Relaxed structures: CuAu(101) on HfSiO4(100) (zircon structure)

The metal film is strained to fit the substrate, and the learned potential PET-MAD placed it. DFT then relaxed the substrate's upper half and the film's two nearest planes, with the rest of the film rigid.

The strained film alone (24 Au and 24 Cu atoms), relaxed in r2SCAN+rVV10:
48
Lattice="5.9641 0 0 0 13.1332 0 0 0 28.7281" pbc="T T F"
Cu 0.286 1.651 16.51
Cu 3.253 1.653 16.515
Au 1.763 3.842 16.497
Au 4.757 3.826 16.498
Cu 0.267 6.032 16.514
Cu 3.274 6.022 16.515
Au 1.763 8.218 16.503
Au 4.74 8.214 16.496
Cu 0.264 10.407 16.513
Cu 3.269 10.413 16.515
Au 1.762 12.585 16.499
Au 4.756 12.603 16.495
Au 1.766 1.609 18.692
Au 4.749 1.609 18.697
Cu 0.277 3.807 18.683
Cu 3.256 3.808 18.676
Au 1.766 5.989 18.689
Au 4.748 5.986 18.697
Cu 0.273 8.184 18.679
Cu 3.255 8.185 18.679
Au 1.764 10.367 18.691
Au 4.747 10.362 18.697
Cu 0.273 12.562 18.683
Cu 3.259 12.563 18.676
Cu 0.275 1.393 20.863
Cu 3.257 1.393 20.863
Au 1.766 3.582 20.863
Au 4.748 3.582 20.863
Cu 0.275 5.771 20.863
Cu 3.257 5.771 20.863
Au 1.766 7.96 20.863
Au 4.748 7.96 20.863
Cu 0.275 10.149 20.863
Cu 3.257 10.149 20.863
Au 1.766 12.338 20.863
Au 4.748 12.338 20.863
Au 1.766 0.927 23.079
Au 4.748 0.927 23.079
Cu 0.275 3.116 23.079
Cu 3.257 3.116 23.079
Au 1.766 5.305 23.079
Au 4.748 5.305 23.079
Cu 0.275 7.493 23.079
Cu 3.257 7.493 23.079
Au 1.766 9.682 23.079
Au 4.748 9.682 23.079
Cu 0.275 11.871 23.079
Cu 3.257 11.871 23.079

The substrate's slab alone (12 Hf, 48 O and 12 Si atoms), relaxed in r2SCAN+rVV10:
72
Lattice="5.9641 0 0 0 13.1332 0 0 0 28.7281" pbc="T T F"
O 2.48 1.641 5.5
O 3.483 4.925 5.5
O 2.48 8.208 5.5
O 3.483 11.491 5.5
O 4.838 0.458 6.553
Si 3.689 1.641 6.557
O 4.838 2.825 6.553
O 1.126 3.742 6.553
Si 2.274 4.925 6.557
O 1.126 6.108 6.553
O 4.838 7.025 6.553
Si 3.689 8.208 6.557
O 4.838 9.391 6.553
O 1.126 10.308 6.553
Si 2.274 11.491 6.557
O 1.126 12.674 6.553
Hf 0.808 1.641 6.723
Hf 5.156 4.925 6.723
Hf 0.808 8.208 6.723
Hf 5.156 11.491 6.723
O 2.705 1.641 7.901
O 3.259 4.925 7.901
O 2.705 8.208 7.901
O 3.259 11.492 7.901
O 0.346 1.642 8.747
O 5.618 4.925 8.747
O 0.346 8.208 8.747
O 5.618 11.492 8.747
O 4.144 0.427 9.956
Hf 2.237 1.642 9.956
Si 5.219 1.642 9.956
O 4.144 2.856 9.956
O 1.82 3.711 9.956
Si 0.746 4.925 9.956
Hf 3.728 4.925 9.956
O 1.82 6.139 9.956
O 4.144 6.994 9.956
Hf 2.237 8.208 9.956
Si 5.219 8.208 9.956
O 4.144 9.423 9.956
O 1.82 10.277 9.956
Si 0.746 11.492 9.956
Hf 3.728 11.492 9.956
O 1.82 12.706 9.956
O 0.347 1.642 11.165
O 5.617 4.925 11.165
O 0.347 8.208 11.165
O 5.617 11.492 11.165
O 2.705 1.642 12.011
O 3.259 4.925 12.011
O 2.705 8.208 12.011
O 3.259 11.492 12.011
Hf 0.808 1.642 13.189
Hf 5.156 4.925 13.189
Hf 0.808 8.208 13.189
Hf 5.156 11.492 13.189
O 4.838 0.459 13.359
Si 3.689 1.642 13.354
O 4.838 2.825 13.358
O 1.125 3.742 13.358
Si 2.274 4.925 13.354
O 1.126 6.108 13.358
O 4.838 7.025 13.359
Si 3.689 8.208 13.354
O 4.838 9.391 13.358
O 1.125 10.308 13.358
Si 2.274 11.492 13.354
O 1.126 12.675 13.358
O 2.48 1.642 14.411
O 3.483 4.925 14.411
O 2.48 8.208 14.411
O 3.483 11.491 14.411

The strained film alone (24 Au and 24 Cu atoms), relaxed in r2SCAN+rVV10:
48
Lattice="5.9641 0 0 0 13.1332 0 0 0 28.7281" pbc="T T F"
Au 1.733 3.47 16.62
Au 4.715 3.47 16.62
Au 1.733 7.847 16.62
Au 4.715 7.847 16.62
Au 1.733 12.225 16.62
Au 4.715 12.225 16.62
Cu 0.242 1.294 16.656
Cu 3.224 1.294 16.656
Cu 0.242 5.672 16.656
Cu 3.224 5.672 16.656
Cu 0.242 10.05 16.656
Cu 3.224 10.05 16.656
Au 1.734 1.13 18.835
Au 4.716 1.13 18.835
Cu 0.243 3.318 18.803
Cu 3.225 3.318 18.803
Au 1.734 5.508 18.835
Au 4.716 5.508 18.835
Cu 0.243 7.696 18.803
Cu 3.225 7.696 18.803
Au 1.734 9.886 18.835
Au 4.716 9.886 18.835
Cu 0.243 12.074 18.803
Cu 3.225 12.074 18.803
Cu 0.244 1.006 20.998
Cu 3.226 1.006 20.998
Au 1.735 3.195 20.998
Au 4.717 3.195 20.998
Cu 0.244 5.384 20.998
Cu 3.226 5.384 20.998
Au 1.735 7.573 20.998
Au 4.717 7.573 20.998
Cu 0.244 9.762 20.998
Cu 3.226 9.762 20.998
Au 1.735 11.951 20.998
Au 4.717 11.951 20.998
Au 1.735 0.54 23.214
Au 4.717 0.54 23.214
Cu 0.244 2.729 23.214
Cu 3.226 2.729 23.214
Au 1.735 4.918 23.214
Au 4.717 4.918 23.214
Cu 0.244 7.106 23.214
Cu 3.226 7.106 23.214
Au 1.735 9.295 23.214
Au 4.717 9.295 23.214
Cu 0.244 11.484 23.214
Cu 3.226 11.484 23.214
